Relaxed crystal structures

Cs2CdP2O7 (Pnma), relaxed in r2SCAN:
{"group": "Pnma", "cell": {"a": 16.369, "b": 5.532, "c": 10.026}, "sites": [["Cs", "4c", 0.0778, 0.25, 0.1468], ["Cs", "4c", 0.3926, 0.25, 0.0333], ["Cd", "4c", 0.3094, 0.25, 0.3914], ["P", "4c", 0.0894, 0.25, 0.7659], ["P", "4c", 0.268, 0.25, 0.7333], ["O", "4c", 0.0241, 0.25, 0.6603], ["O", "4c", 0.1749, 0.25, 0.6776], ["O", "4c", 0.3205, 0.25, 0.6085], ["O", "8d", 0.0916, 0.021, 0.8502], ["O", "8d", 0.2196, 0.5219, 0.3158]]}

Cs3P7 (P41), relaxed in r2SCAN:
{"group": "P4_1", "cell": {"a": 9.173, "c": 16.83}, "sites": [["Cs", "4a", 0.7428, 0.3777, 0], ["Cs", "4a", 0.4158, 0.7343, 0.8377], ["Cs", "4a", 0.0165, 0.8304, 0.9975], ["P", "4a", 0.3929, 0.791, 0.0607], ["P", "4a", 0.4418, 0.0934, 0.9436], ["P", "4a", 0.5185, 0.1067, 0.1404], ["P", "4a", 0.3523, 0.026, 0.0579], ["P", "4a", 0.6188, 0.7941, 0.0326], ["P", "4a", 0.6515, 0.9954, 0.9549], ["P", "4a", 0.7045, 0.0061, 0.0884]]}

Cs2O2 (Immm), relaxed in r2SCAN:
{"group": "Immm", "cell": {"a": 4.316, "b": 7.549, "c": 6.457}, "sites": [["Cs", "4g", 0, 0.2542, 0], ["O", "4i", 0, 0, 0.3841]]}

Cs3P11 (R32), relaxed in r2SCAN:
{"group": "R32", "cell": {"a": 13.222, "c": 9.519}, "sites": [["Cs", "9d", 0.5005, 0, 0], ["P", "6c", 0, 0, 0.1992], ["P", "9d", 0.2249, 0, 0], ["P", "18f", 0.1736, 0.1167, 0.0943]]}

CdO2 (Pa-3), relaxed in r2SCAN:
{"group": "Pa-3", "cell": {"a": 5.313}, "sites": [["Cd", "4a", 0, 0, 0], ["O", "8c", 0.4193, 0.4193, 0.4193]]}

CsP5 (Imm2), relaxed in r2SCAN:
{"group": "Imm2", "cell": {"a": 7.072, "b": 7.975, "c": 7.374}, "sites": [["Cs", "2b", 0, 0.5, 0.5], ["P", "2a", 0, 0, 0.2602], ["P", "4d", 0, 0.2121, 0.0916], ["P", "4d", 0, 0.1318, 0.8208]]}
